Relaxed crystal structures

Hf3Ag4 (I4/mmm), relaxed in r2SCAN:
{"group": "I4/mmm", "cell": {"a": 3.462, "c": 22.101}, "sites": [["Hf", "2a", 0, 0, 0], ["Hf", "4e", 0, 0, 0.2916], ["Ag", "4e", 0, 0, 0.1363], ["Ag", "4e", 0, 0, 0.4299]]}

MoAl4 (Cm), relaxed in PBEsol:
{"group": "Cm", "cell": {"a": 5.237, "b": 17.688, "c": 5.195, "beta": 99.86}, "sites": [["Mo", "2a", 0, 0, 0], ["Mo", "4b", 0.1588, 0.3628, 0.6613], ["Al", "2a", 0.4896, 0, 0.8431], ["Al", "2a", 0.8453, 0, 0.4828], ["Al", "4b", 0.1719, 0.1177, 0.7752], ["Al", "4b", 0.2997, 0.2345, 0.4118], ["Al", "4b", 0.3092, 0.3765, 0.1826], ["Al", "4b", 0.3322, 0.077, 0.3043], ["Al", "4b", 0.4661, 0.2493, 0.9205]]}

SrAg (Cmcm), relaxed in r2SCAN:
{"group": "Cmcm", "cell": {"a": 4.459, "b": 11.905, "c": 4.769}, "sites": [["Sr", "4c", 0, 0.1399, 0.25], ["Ag", "4c", 0, 0.4317, 0.25]]}

SrAg (Cmcm), relaxed in revTPSS:
{"group": "Cmcm", "cell": {"a": 4.395, "b": 11.891, "c": 4.752}, "sites": [["Sr", "4c", 0, 0.1404, 0.25], ["Ag", "4c", 0, 0.433, 0.25]]}
